Relaxed structures: F-43m BP(110) on Fd-3m CoAl2O4(110)

3 cells of BP(110) on 1 of CoAl2O4(110), with [1-1-2] along [1-10]; the film is strained by +2.9% and +2.9% in the plane and −0.7% along its normal. The learned potential PET-MAD placed the film on the substrate, for up to three pairs of terminations. DFT then relaxed up to 6 Å on each side of the interface, with the rest of the substrate held and the rest of the film rigid, and the same atoms of each slab alone.

The interface (28 Al, 42 B, 14 Co, 56 O and 42 P atoms), relaxed in r2SCAN+rVV10:
182
Lattice="5.7049 0 0 0 8.0679 0 0 0 56" pbc="T T F"
O 2.859 3.457 6.889
Al 2.854 5.051 7.415
O 2.854 6.868 7.369
Co 2.853 2.072 8.192
O 1.371 0.87 8.64
O 4.334 0.868 8.641
O 1.527 5.236 8.644
O 4.176 5.238 8.647
Al 1.568 7.185 8.711
Al 4.139 7.184 8.714
Co 5.703 4.154 8.776
O 0.001 7.143 9.701
Al 0 1.057 9.84
O 2.852 6.906 9.991
O 0 2.91 10.146
O 2.853 3.168 10.145
Al 2.852 5.024 10.108
O 1.244 1.122 11.426
O 4.46 1.121 11.425
Al 1.44 2.994 11.418
Al 4.265 2.995 11.418
Co 0 6.098 11.413
Co 2.852 0.091 11.492
O 1.56 4.929 11.452
O 4.144 4.93 11.453
O 0 2.91 12.687
O 2.852 3.141 12.687
Al 0 1.008 12.85
Al 2.852 5.042 12.85
O 2.852 6.944 13.014
O 0 7.175 13.014
O 1.263 0.893 14.277
O 4.442 0.893 14.277
Co 2.852 2.017 14.277
Co 0 4.034 14.277
O 1.59 5.158 14.277
O 4.115 5.158 14.277
Al 1.426 7.059 14.277
Al 4.279 7.059 14.277
O 2.852 6.944 15.539
O 0 7.175 15.539
Al 0 1.008 15.703
Al 2.852 5.042 15.703
O 0 2.91 15.866
O 2.852 3.141 15.866
Co 2.852 0 17.129
O 1.263 1.124 17.129
O 4.442 1.124 17.129
Al 1.426 3.025 17.129
Al 4.279 3.025 17.129
O 1.59 4.927 17.129
O 4.115 4.927 17.129
Co 0 6.051 17.129
O 0 2.91 18.392
O 2.852 3.141 18.392
Al 0 1.008 18.555
Al 2.852 5.042 18.555
O 2.852 6.944 18.719
O 0 7.175 18.719
O 1.263 0.893 19.981
O 4.442 0.893 19.981
Co 2.852 2.017 19.981
Co 0 4.034 19.981
O 1.59 5.158 19.981
O 4.115 5.158 19.981
Al 1.426 7.059 19.981
Al 4.279 7.059 19.981
O 2.852 6.944 21.244
O 0 7.175 21.244
Al 0 1.008 21.408
Al 2.852 5.042 21.408
O 0 2.91 21.571
O 2.852 3.141 21.571
Co 2.841 0.069 22.794
O 1.234 1.133 22.828
O 4.445 1.138 22.842
Al 4.27 3.008 22.843
O 1.596 4.925 22.789
O 4.143 4.914 22.807
Co 0.014 6.061 22.837
Al 1.422 3.01 22.857
O 5.679 2.943 24.145
O 2.845 3.142 24.165
Al 2.895 5.057 24.156
Al 5.63 1.057 24.365
O 2.94 6.959 24.351
O 5.644 7.139 24.492
O 1.567 5.278 25.397
Al 1.488 7.133 25.442
O 1.315 0.817 25.503
O 4.332 0.853 25.669
Co 0.025 4.116 25.691
O 4.073 5.183 25.678
Al 4.239 7.123 25.701
Co 2.765 1.922 25.9
Al 2.624 4.943 26.866
O 2.708 6.867 27.012
O 1.035 4.145 27.404
P 2.253 1.424 28.311
P 0.218 6.791 28.275
B 2.157 7.451 28.313
P 4.09 4.083 28.523
B 0.308 4.755 28.487
B 3.913 2.188 28.782
B 5.022 7.441 29.93
P 5.108 1.363 29.978
B 1.246 2.11 29.96
P 3.122 6.805 29.954
P 1.237 4.107 30.086
B 3.107 4.811 30.084
P 0.281 6.782 31.55
P 2.203 1.418 31.557
B 4.086 2.109 31.581
P 4.081 4.119 31.632
B 0.268 4.778 31.639
B 2.168 7.481 31.555
P 5.041 1.412 33.17
B 1.233 2.085 33.165
P 1.232 4.097 33.202
B 3.117 4.794 33.208
P 3.137 6.81 33.163
B 5.041 7.47 33.156
P 2.187 1.414 34.77
B 4.078 2.093 34.771
P 4.088 4.103 34.77
B 0.275 4.782 34.771
P 0.285 6.793 34.77
B 2.176 7.472 34.771
P 5.039 1.414 36.359
B 1.226 2.093 36.36
P 1.236 4.103 36.359
B 3.127 4.782 36.36
P 3.137 6.793 36.359
B 5.029 7.472 36.36
P 2.187 1.414 37.948
B 4.078 2.093 37.948
P 4.088 4.103 37.948
B 0.275 4.782 37.948
P 0.285 6.793 37.948
B 2.176 7.472 37.948
P 5.039 1.414 39.537
B 1.226 2.093 39.537
P 1.236 4.103 39.537
B 3.127 4.782 39.537
P 3.137 6.793 39.537
B 5.029 7.472 39.537
P 2.187 1.414 41.126
B 4.078 2.093 41.126
P 4.088 4.103 41.126
B 0.275 4.782 41.126
P 0.285 6.793 41.126
B 2.176 7.472 41.126
P 5.039 1.414 42.715
B 1.226 2.093 42.715
P 1.236 4.103 42.715
B 3.127 4.782 42.715
P 3.137 6.793 42.715
B 5.029 7.472 42.715
P 2.187 1.414 44.303
B 4.078 2.093 44.304
P 4.088 4.103 44.303
B 0.275 4.782 44.304
P 0.285 6.793 44.303
B 2.176 7.472 44.304
P 5.038 1.418 45.889
B 1.223 2.098 45.888
P 1.235 4.107 45.889
B 3.125 4.787 45.888
P 3.136 6.796 45.889
B 5.027 7.477 45.888
P 2.231 1.389 47.486
B 4.087 2.091 47.492
P 4.132 4.078 47.486
B 0.284 4.781 47.492
P 0.329 6.767 47.486
B 2.185 7.47 47.492
B 1.05 2.223 48.708
B 2.952 4.912 48.708
B 4.854 7.602 48.708
P 5.039 1.421 49.15
P 1.236 4.11 49.15
P 3.138 6.8 49.15

The strained slab of F-43m BP(110) alone (42 B and 42 P atoms), relaxed in r2SCAN+rVV10:
84
Lattice="5.7049 0 0 0 8.0679 0 0 0 34.56" pbc="T T F"
P 2.162 1.399 6.876
P 4.063 4.089 6.875
P 0.26 6.779 6.876
B 3.874 2.206 7.319
B 0.069 4.896 7.319
B 1.972 7.585 7.319
P 5.062 1.366 8.527
B 1.21 2.072 8.531
P 1.257 4.055 8.527
B 3.11 4.761 8.529
P 3.16 6.744 8.527
B 5.012 7.451 8.53
P 2.167 1.395 10.121
B 4.055 2.077 10.127
P 4.068 4.084 10.121
B 0.25 4.766 10.128
P 0.266 6.773 10.121
B 2.152 7.456 10.128
P 5.022 1.393 11.714
B 1.211 2.07 11.716
P 1.219 4.082 11.714
B 3.113 4.76 11.716
P 3.12 6.771 11.714
B 5.014 7.448 11.716
P 2.166 1.394 13.308
B 4.058 2.073 13.309
P 4.068 4.083 13.308
B 0.254 4.763 13.309
P 0.265 6.773 13.308
B 2.156 7.452 13.309
P 5.019 1.394 14.897
B 1.205 2.073 14.898
P 1.215 4.083 14.897
B 3.107 4.763 14.898
P 3.117 6.773 14.897
B 5.008 7.452 14.898
P 2.166 1.394 16.486
B 4.058 2.073 16.486
P 4.068 4.083 16.486
B 0.254 4.763 16.486
P 0.265 6.773 16.486
B 2.156 7.452 16.486
P 5.019 1.394 18.075
B 1.205 2.073 18.075
P 1.215 4.083 18.075
B 3.107 4.763 18.075
P 3.117 6.773 18.075
B 5.008 7.452 18.075
P 2.166 1.394 19.664
B 4.058 2.073 19.664
P 4.068 4.083 19.664
B 0.254 4.763 19.664
P 0.265 6.773 19.664
B 2.156 7.452 19.664
P 5.019 1.394 21.252
B 1.205 2.073 21.253
P 1.215 4.083 21.252
B 3.107 4.763 21.253
P 3.117 6.773 21.252
B 5.008 7.452 21.253
P 2.166 1.394 22.841
B 4.058 2.073 22.842
P 4.068 4.083 22.841
B 0.254 4.763 22.842
P 0.265 6.773 22.841
B 2.156 7.452 22.842
P 5.018 1.398 24.427
B 1.203 2.079 24.426
P 1.214 4.087 24.427
B 3.105 4.768 24.426
P 3.116 6.777 24.427
B 5.006 7.457 24.426
P 2.21 1.369 26.024
B 4.067 2.072 26.03
P 4.112 4.058 26.024
B 0.263 4.761 26.03
P 0.309 6.747 26.024
B 2.165 7.45 26.03
B 1.03 2.203 27.246
B 2.932 4.893 27.246
B 4.833 7.582 27.246
P 5.019 1.401 27.688
P 1.216 4.091 27.688
P 3.118 6.78 27.688
